Relaxed structures from a DFT study of gaseous ZnH(SH); name: hydrido(sulfanyl)zinc

They can include metastable forms and fragments. An ion may have rearranged or come apart. Learned potentials proposed many of the starting structures.

The neutral form of ZnH(SH) (2 H, 1 S and 1 Zn atoms, singlet), relaxed in ωB97X-D3(BJ):
4
pbc="F F F"
Zn 0.785 0.029 -0.106
H 2.147 -0.456 -0.603
S -1.134 0.737 0.61
H -1.799 -0.31 0.099

The cation of ZnH(SH) (2 H, 1 S and 1 Zn atoms, charge +1, doublet), relaxed in ωB97X-D3(BJ):
4
pbc="F F F"
Zn -0.405 -0.633 0.492
H -1.53 -1.382 1.167
S 1.352 0.524 -0.555
H 0.584 1.492 -1.104

The anion of ZnH(SH) (2 H, 1 S and 1 Zn atoms, charge -1, doublet), relaxed in ωB97X-D3(BJ):
4
pbc="F F F"
Zn 0.531 -0.543 -0.646
H 2.16 -0.492 -0.557
S -0.75 0.705 0.839
H -1.942 0.329 0.363
